Relaxed surfaces of RbAu2Ga (Pmna)

Miller indices refer to the conventional cell with roughly a = 6.9 Å, b = 5.3 Å, c = 12.0 Å. A slab's termination, or an adsorbate's site, needn't be the most stable one. Unless it was free, the lattice is the bulk crystal's, which may come from another functional.

A (001) slab (8 Au, 4 Ga and 4 Rb atoms), relaxed in r2SCAN with the first 6 atoms held:
16
Lattice="5.1973 0 0 0 6.7837 0 0 0 25.3414" pbc="T T F"
Rb 4.149 0 11.323
Ga 0.731 3.392 11.38
Au 3.398 3.392 11.499
Au 1.799 3.392 13.842
Rb 1.049 0 14.019
Ga 4.466 3.392 13.962
Rb 4.401 3.392 7.729
Au 3.469 0 8.095
Ga 0.813 0 8.257
Au 1.789 1.86 9.642
Au 1.789 4.923 9.642
Au 3.409 1.86 15.7
Au 3.409 4.923 15.7
Ga 4.384 0 17.085
Au 1.728 0 17.247
Rb 0.796 3.392 17.612

A (101) slab (16 Au, 8 Ga and 8 Rb atoms), relaxed in r2SCAN with the first 6 atoms held:
32
Lattice="5.1973 0 0 0 13.5969 0 0 0 27.6582" pbc="T T F"
Rb 4.149 1.168 13.157
Rb 1.049 7.967 13.157
Au 1.691 3.399 13.829
Au 3.506 10.198 13.829
Rb 4.149 5.63 14.502
Rb 1.049 12.429 14.502
Au 3.447 6.299 8.1
Rb 4.367 2.704 8.52
Rb 0.845 8.925 8.512
Ga 0.816 12.986 10.215
Au 3.48 12.992 10.291
Au 1.728 6.091 10.421
Ga 4.417 6.258 10.413
Au 1.805 1.686 10.702
Au 3.435 8.549 10.925
Au 1.847 10.894 11.409
Ga 0.758 3.87 11.528
Au 3.417 4.061 11.49
Ga 4.496 10.848 11.51
Ga 0.701 2.749 16.149
Ga 4.439 9.727 16.131
Au 3.35 2.703 16.249
Au 1.781 9.536 16.168
Au 1.762 5.048 16.733
Au 3.392 11.911 16.956
Ga 0.78 7.339 17.245
Au 3.47 7.506 17.237
Au 1.718 0.605 17.367
Ga 4.381 0.611 17.443
Rb 4.352 4.672 19.146
Rb 0.831 10.893 19.138
Au 1.75 7.298 19.558

A (102) slab (24 Au, 12 Ga and 12 Rb atoms), relaxed in r2SCAN with the first 32 atoms held:
48
Lattice="5.1973 0 0 0 17.9703 0 0 0 31.658" pbc="T T F"
Au 1.799 14.641 12.265
Rb 4.149 5.54 12.398
Ga 4.466 14.563 12.355
Au 1.691 3.212 12.493
Au 3.506 12.197 12.493
Rb 4.149 0.884 12.587
Ga 4.466 9.832 12.63
Au 1.799 9.753 12.721
Au 3.398 8.217 14.489
Ga 0.731 8.139 14.579
Rb 1.049 17.086 14.622
Au 1.691 5.773 14.717
Au 3.506 14.758 14.717
Rb 1.049 12.43 14.811
Au 3.398 3.329 14.945
Ga 0.731 3.407 14.854
Au 1.799 1.793 16.713
Ga 4.466 1.714 16.804
Rb 4.149 10.662 16.847
Au 1.691 8.334 16.941
Au 3.506 17.319 16.941
Rb 4.149 6.005 17.035
Ga 4.466 14.953 17.079
Au 1.799 14.875 17.169
Au 3.398 13.339 18.937
Ga 0.731 13.26 19.028
Rb 1.049 4.238 19.071
Au 3.506 1.909 19.165
Au 1.691 10.895 19.165
Ga 0.731 8.529 19.303
Rb 1.049 17.551 19.26
Au 3.398 8.45 19.393
Rb 4.413 0.174 7.781
Au 1.813 15.667 8.212
Au 3.438 2.884 10.028
Rb 0.961 12.274 10.017
Au 1.793 0.56 10.153
Ga 0.779 2.898 10.158
Ga 0.783 16.239 10.443
Au 3.479 16.098 10.487
Ga 4.415 6.853 21.215
Au 1.719 6.994 21.171
Ga 4.418 2.223 21.5
Au 3.404 4.562 21.505
Au 1.759 2.237 21.63
Rb 4.236 10.818 21.641
Au 3.385 7.425 23.446
Rb 0.785 4.948 23.876
